Relaxed structures from a DFT study of randomly placed Ir vacancies in IrAl (Pm-3m); 2.8 per 100 lattice sites, or 6% of the Ir sites

They can include metastable forms, forms that only their symmetry keeps from distorting, and reference structures, such as a clean host or a free molecule. Many lattices were held, and may come from another functional. Learned potentials proposed many of the starting structures, and made any amorphous part.

A periodic cell (106 Al and 100 Ir atoms), relaxed in PBEsol with the lattice free:
206
Lattice="-0.0021 -11.9144 5.9599 2.9873 -5.96 -11.9262 14.9127 2.9792 2.976" pbc="T T T"
Al 10.353 -4.539 -10.356
Al 4.411 -7.538 -10.342
Ir 3.011 -11.937 -8.914
Ir 6.018 -8.951 -8.95
Ir 5.923 -5.981 -8.938
Ir 11.967 -5.953 -8.949
Ir 2.959 -5.943 -8.941
Al 10.457 -10.419 -7.454
Al 4.389 -10.291 -7.541
Al 4.474 -7.574 -7.463
Al 7.462 -7.444 -7.464
Al 10.353 -7.353 -7.529
Al 13.434 -7.429 -7.452
Al 7.523 -4.551 -7.541
Al 4.482 -4.463 -7.465
Al 10.341 -4.539 -7.527
Al 13.426 -4.475 -7.46
Al 4.573 -13.321 -7.36
Al 7.425 -10.412 -7.42
Al 16.498 -4.556 -7.369
Ir 2.998 -14.893 -5.967
Ir 5.988 -14.948 -5.958
Ir 2.983 -11.898 -5.967
Ir 8.957 -11.897 -5.963
Ir 11.959 -11.919 -5.964
Ir 8.957 -8.949 -5.965
Ir 11.947 -8.922 -5.974
Ir 14.94 -8.929 -5.966
Ir 3.032 -5.983 -5.985
Ir 14.887 -5.954 -5.961
Ir 5.99 -5.948 -5.988
Ir 11.903 -5.943 -5.963
Ir 3.001 -2.976 -5.974
Ir 5.975 -2.953 -5.978
Ir 8.924 -2.97 -5.965
Ir 11.914 -2.991 -5.976
Ir 14.91 -2.989 -6.006
Ir 2.969 -8.95 -5.927
Ir 8.933 -5.965 -5.935
Al 4.551 -13.339 -4.555
Al 7.388 -13.337 -4.552
Al 4.558 -7.528 -4.575
Al 7.379 -7.525 -4.563
Al 1.443 -4.56 -4.578
Al 4.479 -16.403 -4.467
Al 10.426 -13.411 -4.483
Al 13.423 -13.437 -4.48
Al 4.503 -10.415 -4.528
Al 7.426 -10.418 -4.519
Al 10.447 -10.416 -4.48
Al 13.429 -10.419 -4.484
Al 16.423 -10.424 -4.47
Al 10.426 -7.435 -4.479
Al 13.409 -7.437 -4.483
Al 16.474 -7.363 -4.546
Al 4.485 -4.486 -4.502
Al 7.438 -4.478 -4.483
Al 10.409 -4.467 -4.477
Al 16.418 -4.479 -4.484
Al 10.429 -1.5 -4.48
Al 7.51 -16.472 -4.392
Al 13.496 -4.393 -4.41
Al 13.51 -1.587 -4.415
Al 16.351 -1.582 -4.412
Ir 2.992 -14.862 -2.998
Ir 5.97 -14.89 -2.997
Ir 8.928 -14.851 -2.991
Ir 11.919 -14.904 -2.99
Ir 14.931 -14.92 -3.016
Ir 2.99 -11.895 -2.998
Ir 5.962 -11.893 -3.018
Ir 8.942 -11.881 -2.995
Ir 11.933 -11.921 -2.99
Ir 14.918 -11.935 -2.996
Ir 5.961 -8.958 -2.989
Ir 14.896 -8.958 -2.998
Ir 2.978 -8.919 -2.974
Ir 8.933 -8.924 -2.987
Ir 11.913 -8.936 -2.982
Ir 2.99 -5.975 -3.018
Ir 5.958 -6.006 -2.992
Ir 8.922 -5.966 -2.955
Ir 11.914 -5.95 -2.981
Ir 14.89 -5.99 -2.994
Ir 2.98 -2.995 -3.024
Ir 5.946 -3.021 -2.991
Ir 8.901 -2.97 -2.985
Ir 11.892 -2.985 -2.99
Al 13.504 -4.389 -1.591
Al 16.332 -4.39 -1.604
Al 13.518 -1.578 -1.597
Al 4.525 -1.438 -1.568
Al 7.365 -1.417 -1.575
Al 4.484 -13.398 -1.507
Al 7.443 -13.39 -1.505
Al 10.423 -13.408 -1.494
Al 13.425 -13.43 -1.502
Al 16.42 -13.414 -1.497
Al 1.51 -10.406 -1.498
Al 4.467 -10.411 -1.49
Al 7.449 -10.418 -1.485
Al 10.427 -10.431 -1.49
Al 13.428 -10.435 -1.502
Al 16.417 -10.42 -1.509
Al 4.468 -7.455 -1.493
Al 7.44 -7.461 -1.484
Al 1.509 -7.439 -1.487
Al 10.423 -7.441 -1.488
Al 13.419 -7.439 -1.506
Al 16.396 -7.441 -1.504
Al 1.517 -4.47 -1.509
Al 4.465 -4.477 -1.507
Al 7.436 -4.469 -1.492
Al 10.409 -4.456 -1.495
Al 1.505 -1.512 -1.501
Al 10.428 -1.493 -1.498
Ir 14.922 -0.025 -0.056
Ir 2.99 -11.908 -0.001
Ir 5.959 -11.892 -0.012
Ir 8.936 -11.911 0.004
Ir 11.941 -11.929 -0.005
Ir 14.919 -11.92 -0.019
Ir 2.995 -8.942 0.034
Ir 5.959 -8.933 0.034
Ir 8.936 -8.944 0.018
Ir 11.931 -8.935 -0.007
Ir 14.915 -8.931 -0.011
Ir 2.985 -5.955 -0.007
Ir 5.962 -5.961 0.005
Ir 8.938 -5.953 0.022
Ir 11.935 -5.938 -0.012
Ir 14.912 -5.945 -0.012
Ir 3.008 -2.979 -0.024
Ir 5.967 -2.971 -0.004
Ir 8.924 -2.955 0.002
Ir 11.94 -2.976 -0.014
Ir 14.923 -2.987 0.01
Ir 2.977 -0.051 0.017
Ir 0.002 -0.017 0.003
Ir 5.959 -0.006 0.004
Ir 8.934 -0.004 -0.002
Ir 11.95 -0.021 -0.027
Al 1.497 -13.412 1.47
Al 1.498 -10.419 1.503
Al 10.444 -10.439 1.49
Al 13.434 -10.432 1.477
Al 16.427 -10.42 1.472
Al 1.508 -7.438 1.516
Al 4.463 -7.435 1.52
Al 7.44 -7.447 1.515
Al 10.439 -7.441 1.486
Al 13.429 -7.427 1.475
Al 4.481 -4.456 1.482
Al 7.449 -4.454 1.497
Al 10.441 -4.439 1.487
Al 13.433 -4.449 1.491
Al 10.45 -1.482 1.484
Al 13.447 -1.492 1.483
Al 10.447 1.469 1.478
Al 13.437 1.465 1.472
Al 4.544 -13.34 1.553
Al 7.366 -13.332 1.559
Al 4.548 -10.498 1.597
Al 7.361 -10.498 1.592
Al 1.444 -4.387 1.554
Al 4.542 -1.425 1.582
Al 7.38 -1.414 1.574
Ir 14.936 -11.893 2.941
Ir 14.938 0 2.946
Ir 2.945 -11.92 2.974
Ir 8.972 -11.912 2.975
Ir 11.966 -11.928 2.965
Ir 2.985 -8.93 3.008
Ir 5.946 -8.903 3.018
Ir 8.945 -8.939 2.983
Ir 11.936 -8.932 2.966
Ir 14.919 -8.9 2.963
Ir 5.959 -5.951 2.999
Ir 8.957 -5.954 2.99
Ir 11.936 -5.95 2.98
Ir 2.981 -5.928 2.993
Ir 14.92 -5.939 2.98
Ir 5.995 -2.997 2.993
Ir 8.963 -2.964 2.985
Ir 11.956 -2.965 2.992
Ir 14.93 -2.966 3.014
Ir 11.977 -0.008 2.98
Al 4.525 -10.508 4.418
Al 7.368 -10.497 4.404
Al 13.435 -10.438 4.444
Al 1.502 -10.448 4.491
Al 10.437 -10.444 4.466
Al 7.443 -7.452 4.489
Al 10.431 -7.46 4.474
Al 13.434 -7.44 4.473
Al 13.445 -4.456 4.485
Al 10.453 -4.449 4.473
Al 4.398 -7.371 4.555
Al 13.526 -1.4 4.566
Ir 14.889 -8.956 5.95
Ir 11.923 -8.949 5.934
Ir 8.921 -8.964 5.96
Ir 5.946 -8.937 5.974
Ir 11.943 -5.961 5.959
Ir 14.93 -5.976 5.976
Al 13.433 -7.463 7.451

A periodic cell (106 Al and 100 Ir atoms), relaxed in PBEsol with the lattice free:
206
Lattice="-2.9806 11.9372 5.9647 2.9768 -5.9718 11.9341 14.8709 2.9769 -0.0012" pbc="T T T"
Al 1.485 1.488 1.494
Al 4.438 1.483 1.505
Al 7.419 1.49 1.489
Al 10.42 4.473 1.498
Al 13.402 4.47 1.495
Al 10.48 1.414 1.555
Al 7.356 4.538 1.575
Ir 2.949 -0.039 2.963
Ir 5.914 -0.043 2.973
Ir 5.946 2.938 3.011
Ir 14.861 2.917 2.976
Ir 0.014 2.954 2.987
Ir 2.971 2.979 3.012
Ir 8.922 2.973 2.981
Ir 11.903 2.982 2.97
Ir 2.976 5.953 2.987
Ir 8.949 5.962 2.991
Ir 11.938 6.001 2.98
Al 10.481 1.4 4.388
Al 13.296 1.376 4.384
Al 1.406 4.543 4.408
Al 4.539 4.536 4.408
Al 7.364 4.543 4.392
Al 1.4 7.377 4.401
Al 4.546 7.389 4.399
Al 7.366 7.396 4.399
Al 13.459 7.551 4.392
Al 1.489 -1.514 4.475
Al 4.461 -1.515 4.463
Al 1.484 1.463 4.465
Al 4.442 1.469 4.469
Al 7.435 1.471 4.47
Al 10.43 4.466 4.453
Al 13.389 4.451 4.453
Al -1.505 7.467 4.48
Al 10.411 7.469 4.468
Al 7.416 10.459 4.459
Al 10.484 10.522 4.549
Ir 8.925 -0.015 5.946
Ir 8.925 2.977 5.937
Ir 3.003 8.921 5.923
Ir 5.972 8.959 5.949
Ir 8.881 11.94 5.914
Ir 2.981 -0.025 5.958
Ir 5.945 -0.02 5.97
Ir 11.881 -0.031 6.007
Ir 14.869 -0.019 5.997
Ir 11.896 2.946 5.954
Ir 14.856 2.949 5.957
Ir -0.004 2.979 5.952
Ir 2.972 2.992 5.957
Ir 5.948 2.975 5.966
Ir 11.908 5.94 5.951
Ir -0.012 5.968 6.001
Ir 2.978 5.959 5.952
Ir 5.957 5.96 5.994
Ir 8.922 5.962 5.951
Ir 0.024 8.939 5.953
Ir 11.894 8.925 5.963
Ir 8.922 8.96 5.951
Ir -0.018 11.933 5.957
Ir 2.946 11.944 5.951
Ir 5.902 11.954 5.95
Al 1.488 1.483 7.433
Al 4.461 1.491 7.446
Al 7.441 1.496 7.439
Al 1.483 4.476 7.448
Al 7.444 4.468 7.448
Al 10.411 4.464 7.432
Al 13.378 4.459 7.438
Al 1.494 7.451 7.44
Al 4.474 7.46 7.437
Al 7.446 7.467 7.443
Al 10.408 7.456 7.438
Al -1.585 10.347 7.363
Al 1.483 10.425 7.426
Al 4.453 10.433 7.42
Al 13.291 10.513 7.366
Al 10.407 10.563 7.437
Al 10.409 13.282 7.449
Al 4.543 -1.572 7.535
Al 10.335 -1.561 7.53
Al 1.48 -1.503 7.459
Al 7.445 -1.526 7.479
Al 10.395 1.475 7.452
Al 13.364 1.464 7.468
Al 4.461 4.475 7.452
Al 13.374 7.457 7.453
Al 7.513 10.528 7.51
Ir 2.984 -0.007 8.912
Ir 5.958 0.001 8.943
Ir 8.893 -0.009 8.921
Ir -0.001 2.976 8.932
Ir 8.921 2.989 8.95
Ir 14.863 2.972 8.948
Ir 8.924 5.945 8.946
Ir 2.979 5.959 8.95
Ir 11.895 5.957 8.945
Ir 0.021 8.937 8.937
Ir 2.986 8.929 8.916
Ir 8.927 8.936 8.932
Ir 5.961 8.962 8.915
Ir 11.889 8.95 8.944
Ir 5.911 11.93 8.93
Ir 2.955 -2.981 8.956
Ir 11.871 -0.013 8.991
Ir 14.847 -0.007 8.978
Ir 2.976 2.984 8.952
Ir 5.949 2.999 8.954
Ir 11.888 2.977 8.953
Ir -0.003 5.972 8.97
Ir 5.952 5.971 8.977
Ir 11.928 11.902 8.984
Al 4.53 -4.4 10.406
Al 4.54 -1.558 10.382
Al 10.327 -1.571 10.384
Al 1.492 -1.487 10.447
Al 7.429 -1.527 10.418
Al 1.495 1.485 10.434
Al 4.472 1.483 10.442
Al 10.393 1.474 10.448
Al 1.483 4.48 10.446
Al 13.379 4.464 10.448
Al 1.492 7.461 10.439
Al 4.473 7.466 10.428
Al 7.436 7.474 10.436
Al 10.399 7.468 10.434
Al 13.387 7.466 10.441
Al 4.458 10.437 10.415
Al 13.389 10.432 10.449
Al 7.502 10.513 10.352
Al 10.319 10.514 10.356
Al 13.387 -1.5 10.48
Al 16.371 -1.498 10.466
Al 7.432 1.489 10.451
Al 13.366 1.474 10.467
Al 4.469 4.474 10.466
Al 7.429 4.473 10.465
Al 10.397 4.475 10.453
Ir 2.984 -5.946 11.934
Ir 14.883 -3.002 11.946
Ir 2.987 -2.946 11.939
Ir 2.985 0.003 11.889
Ir 5.951 -0.013 11.939
Ir 8.921 -0.018 11.903
Ir 2.975 2.984 11.94
Ir 8.918 2.978 11.944
Ir 11.875 2.973 11.945
Ir 14.871 2.976 11.936
Ir 2.978 5.982 11.943
Ir 8.906 5.983 11.945
Ir 11.891 5.972 11.921
Ir 14.879 5.954 11.908
Ir 0.013 8.945 11.947
Ir 2.987 8.95 11.928
Ir 5.943 8.964 11.913
Ir 8.908 8.956 11.935
Ir 11.883 8.958 11.927
Ir 5.962 -2.963 11.967
Ir 8.904 -2.986 11.953
Ir 11.883 -2.983 11.956
Ir 11.879 -0.014 11.959
Ir 14.889 0.009 11.955
Ir 5.948 2.959 11.955
Ir 0.013 5.984 11.958
Ir 5.947 5.981 11.959
Al 13.378 1.49 13.439
Al 1.495 4.485 13.435
Al 4.462 4.462 13.439
Al 7.416 4.479 13.442
Al 10.396 4.49 13.436
Al 13.373 4.472 13.426
Al 10.408 7.475 13.43
Al 13.396 7.465 13.424
Al 10.405 10.436 13.444
Al 13.38 10.432 13.442
Al 4.399 -1.433 13.491
Al 7.512 -1.436 13.511
Al 1.565 1.411 13.5
Al 4.385 1.407 13.494
Al 7.508 1.404 13.495
Al 10.326 1.402 13.517
Al 16.454 1.58 13.513
Al 1.565 7.534 13.516
Al 4.463 7.505 13.464
Al 7.352 7.552 13.502
Ir 5.94 2.945 14.909
Ir 2.963 2.993 14.92
Ir 8.907 3.015 14.907
Ir 11.865 2.988 14.921
Ir 14.84 3.003 14.916
Ir 0.024 5.979 14.932
Ir 2.986 5.993 14.931
Ir 5.927 5.98 14.923
Ir 8.896 6.016 14.912
Ir 11.897 5.976 14.89
Ir 14.878 5.964 14.877
Ir 11.932 8.941 14.938
Ir 8.938 8.969 14.926
Al 4.463 4.456 16.403
Al 7.425 4.477 16.396
Al 4.441 7.505 16.395
Al 7.352 7.543 16.352
Al 10.396 7.473 16.413
Al 1.416 4.399 16.478
Al 13.48 7.373 16.49

A periodic cell (106 Al and 100 Ir atoms), relaxed in PBEsol with the lattice free:
206
Lattice="0.0009 -5.9593 11.9372 -8.9286 8.9384 5.9677 -11.9103 -8.942 -2.9868" pbc="T T T"
Al -10.356 -7.371 -1.58
Al -13.393 -7.449 -1.512
Ir -11.911 -8.937 -0.004
Ir -14.875 -5.963 0.008
Ir -11.904 -5.964 -0.005
Ir -8.942 -5.957 0.038
Ir -8.934 -2.991 0.021
Ir -5.976 -2.991 -0.017
Al -13.381 -7.446 1.5
Al -10.434 -7.449 1.516
Al -16.357 -4.474 1.506
Al -13.388 -4.471 1.502
Al -10.427 -4.483 1.515
Al -7.459 -4.476 1.522
Al -4.48 -4.466 1.492
Al -13.393 -1.493 1.487
Al -10.417 -1.509 1.49
Al -7.446 -1.512 1.503
Al -4.466 -1.505 1.478
Al -1.481 -1.482 1.474
Al -4.457 1.477 1.489
Ir -2.977 -2.979 2.95
Ir -11.917 -8.948 3
Ir -8.938 -8.934 2.976
Ir -11.912 -5.975 3.018
Ir -8.946 -5.954 3.044
Ir -5.958 -5.955 3.016
Ir -14.867 -5.929 3.007
Ir -17.863 -2.998 2.968
Ir -14.888 -2.953 2.988
Ir -11.911 -2.98 2.961
Ir -8.939 -2.98 3.014
Ir -5.951 -2.986 2.995
Ir -17.868 -0.035 3.005
Ir -14.889 0.004 2.986
Ir -11.908 -0.008 2.991
Ir -8.936 -0.017 3.002
Ir -5.935 -0.033 2.997
Ir -2.967 -0.006 2.958
Ir -5.936 2.943 2.983
Ir -8.902 2.97 2.987
Al -16.455 1.562 4.395
Al -13.509 -10.478 4.454
Al -10.37 -10.397 4.509
Al -16.366 -4.457 4.471
Al -7.448 -4.459 4.508
Al -19.358 -1.486 4.472
Al -16.379 -1.479 4.474
Al -13.344 -1.544 4.549
Al -7.433 -1.493 4.498
Al -13.412 1.501 4.467
Al -10.419 1.49 4.483
Al -7.421 1.464 4.49
Al -4.44 1.486 4.486
Al -13.413 4.465 4.454
Al -10.404 4.479 4.466
Al -7.415 4.46 4.475
Al -13.458 -7.529 4.553
Al -10.37 -7.515 4.552
Al -7.518 -7.514 4.563
Al -13.326 -4.386 4.564
Al -10.511 -4.401 4.574
Al -4.391 -4.4 4.558
Al -10.514 -1.562 4.564
Al -4.364 -1.57 4.565
Al -1.542 -1.56 4.559
Ir -2.96 0.037 5.938
Ir -11.909 5.972 5.925
Ir -8.913 5.974 5.943
Ir -11.899 -11.937 5.963
Ir -11.907 -9.014 5.965
Ir -11.918 -6.016 5.974
Ir -5.959 -5.965 5.974
Ir -14.878 -5.924 5.97
Ir -8.942 -5.925 5.988
Ir -17.892 -2.975 5.951
Ir -5.944 -2.971 5.983
Ir -14.922 -2.941 5.973
Ir -8.935 -2.94 5.984
Ir -17.874 0.016 5.967
Ir -14.903 0.033 5.963
Ir -11.922 0.049 5.969
Ir -8.936 0.016 5.973
Ir -5.925 -0.009 5.98
Ir -14.903 2.992 5.966
Ir -11.912 3.016 5.968
Ir -8.926 2.986 5.967
Ir -5.938 2.956 5.97
Al -13.466 -10.395 7.405
Al -16.292 -7.513 7.379
Al -13.459 -7.522 7.398
Al -10.367 -7.524 7.391
Al -7.535 -7.524 7.379
Al -4.475 -7.465 7.449
Al -13.332 -4.393 7.388
Al -10.515 -4.397 7.382
Al -4.381 -4.394 7.382
Al -1.547 -4.393 7.397
Al -13.349 -1.551 7.393
Al -10.522 -1.556 7.387
Al -10.309 -10.48 7.489
Al -16.367 -4.462 7.45
Al -7.446 -4.452 7.455
Al -19.354 -1.488 7.466
Al -16.381 -1.479 7.458
Al -7.44 -1.482 7.462
Al -4.313 -1.487 7.467
Al -4.367 1.417 7.538
Al -16.384 1.502 7.481
Al -13.415 1.507 7.468
Al -10.438 1.503 7.467
Al -7.441 1.483 7.464
Al -10.419 4.49 7.45
Al -7.438 4.473 7.455
Ir -11.931 -11.918 8.926
Ir -11.901 -8.953 8.92
Ir -5.982 -8.949 8.938
Ir -17.846 -5.98 8.897
Ir -14.878 -5.958 8.938
Ir -11.916 -5.977 8.927
Ir -5.973 -5.963 8.922
Ir -3.006 -5.986 8.936
Ir -8.951 -5.927 8.935
Ir -17.828 -2.982 8.933
Ir -5.935 -2.971 8.944
Ir -8.972 -0.003 8.939
Ir -5.962 -0.006 8.942
Ir -5.945 2.978 8.919
Ir -14.891 -8.929 8.984
Ir -8.937 -8.906 8.979
Ir -20.797 -2.983 8.969
Ir -14.887 -2.98 8.968
Ir -11.91 -2.979 8.987
Ir -8.935 -2.963 8.952
Ir -2.973 -3.02 8.993
Ir -14.893 -0.003 8.957
Ir -11.931 -0.001 8.95
Ir -11.91 2.99 8.962
Ir -8.942 2.997 8.957
Ir -8.944 5.964 8.951
Al -10.357 -10.507 10.357
Al -7.538 -10.513 10.359
Al -13.394 -10.43 10.428
Al -13.385 -7.453 10.432
Al -10.426 -7.452 10.424
Al -4.486 -7.458 10.413
Al -7.456 -7.445 10.425
Al -13.401 -4.478 10.44
Al -10.423 -4.48 10.428
Al -7.44 -4.465 10.415
Al -4.476 -4.48 10.427
Al -1.482 -4.469 10.433
Al -10.418 -1.493 10.448
Al -7.433 -1.482 10.431
Al -4.38 -1.409 10.365
Al -10.419 1.485 10.446
Al -7.438 1.489 10.426
Al -7.431 4.476 10.447
Al -16.428 -7.377 10.506
Al -16.424 -4.553 10.489
Al -19.285 -4.543 10.485
Al -13.409 -1.508 10.458
Al -16.424 -1.43 10.498
Al -13.4 1.475 10.456
Al -10.485 4.555 10.536
Ir -11.894 -8.959 11.899
Ir -14.859 -5.956 11.938
Ir -11.875 -5.969 11.939
Ir -8.914 -5.965 11.937
Ir -5.953 -5.969 11.929
Ir -2.979 -5.962 11.914
Ir -17.862 -2.988 11.878
Ir -14.914 -2.989 11.943
Ir -8.923 -2.987 11.937
Ir -5.954 -2.978 11.92
Ir -14.876 -0.017 11.948
Ir -11.878 -0.037 11.937
Ir -8.897 0.007 11.944
Ir -5.933 0.005 11.927
Ir -11.901 2.943 11.934
Ir -8.924 2.98 11.93
Ir -14.883 -8.937 11.958
Ir -11.904 -3.003 11.966
Ir -3.009 -2.981 11.955
Al -16.436 -7.37 13.355
Al -19.241 -4.451 13.432
Al -16.496 -4.466 13.44
Al -13.401 -4.476 13.433
Al -10.406 -4.485 13.438
Al -7.424 -4.49 13.434
Al -16.504 -1.515 13.442
Al -13.403 -1.512 13.423
Al -10.394 -1.496 13.429
Al -7.414 -1.491 13.42
Al -4.459 -1.489 13.431
Al -10.405 1.493 13.426
Al -7.35 1.574 13.489
Ir -20.827 -5.959 14.902
Ir -14.883 -2.98 14.905
Ir -11.873 -2.987 14.929
Ir -11.906 -0.018 14.9
Ir -8.908 0.003 14.914
Ir -5.942 -0.028 14.916
Ir -8.948 2.992 14.904
Al -7.354 1.588 16.315
Al -10.411 1.504 16.386
